Relaxed structures: BaMgTiSe4

In BaMgTiSe4, every Ti atom was replaced by Ge, Zr, Sn or Hf. Each began in the structure of BaMgTiSe4, and the atoms and the lattice relaxed within its symmetry.

BaMgGeSe4 (P4/nbm), relaxed in PBEsol:
{"group": "P4/nbm", "origin": 2, "cell": {"a": 7.979, "c": 6.567}, "sites": [["Ba", "2a", 0.25, 0.25, 0], ["Ge", "2c", 0.25, 0.75, 0], ["Mg", "2d", 0.25, 0.75, 0.5], ["Se", "8m", 0.0855, 0.5855, 0.2288]]}

BaMgZrSe4 (P4/nbm), relaxed in PBEsol:
{"group": "P4/nbm", "origin": 2, "cell": {"a": 8.116, "c": 6.584}, "sites": [["Ba", "2a", 0.25, 0.25, 0], ["Mg", "2d", 0.25, 0.75, 0.5], ["Se", "8m", 0.0778, 0.5778, 0.2391], ["Zr", "2c", 0.25, 0.75, 0]]}

BaMgSnSe4 (P4/nbm), relaxed in PBEsol:
{"group": "P4/nbm", "origin": 2, "cell": {"a": 7.976, "c": 6.668}, "sites": [["Ba", "2a", 0.25, 0.25, 0], ["Mg", "2d", 0.25, 0.75, 0.5], ["Se", "8m", 0.0763, 0.5763, 0.2446], ["Sn", "2c", 0.25, 0.75, 0]]}

BaMgHfSe4 (P4/nbm), relaxed in PBEsol:
{"group": "P4/nbm", "origin": 2, "cell": {"a": 8.122, "c": 6.566}, "sites": [["Ba", "2a", 0.25, 0.25, 0], ["Hf", "2c", 0.25, 0.75, 0], ["Mg", "2d", 0.25, 0.75, 0.5], ["Se", "8m", 0.079, 0.579, 0.2375]]}

BaMgSnSe4 (P4/nbm), held on the lattice of BaMgTiSe4, relaxed in r2SCAN:
{"group": "P4/nbm", "origin": 2, "cell": {"a": 8.26, "c": 6.486}, "sites": [["Ba", "2a", 0.25, 0.25, 0], ["Mg", "2d", 0.25, 0.75, 0.5], ["Se", "8m", 0.0807, 0.5807, 0.2461], ["Sn", "2c", 0.25, 0.75, 0]]}

BaMgSnSe4 (P4/nbm), held on the lattice of BaMgTiSe4, relaxed in PBEsol:
{"group": "P4/nbm", "origin": 2, "cell": {"a": 8.112, "c": 6.415}, "sites": [["Ba", "2a", 0.25, 0.25, 0], ["Mg", "2d", 0.25, 0.75, 0.5], ["Se", "8m", 0.0762, 0.5762, 0.2474], ["Sn", "2c", 0.25, 0.75, 0]]}
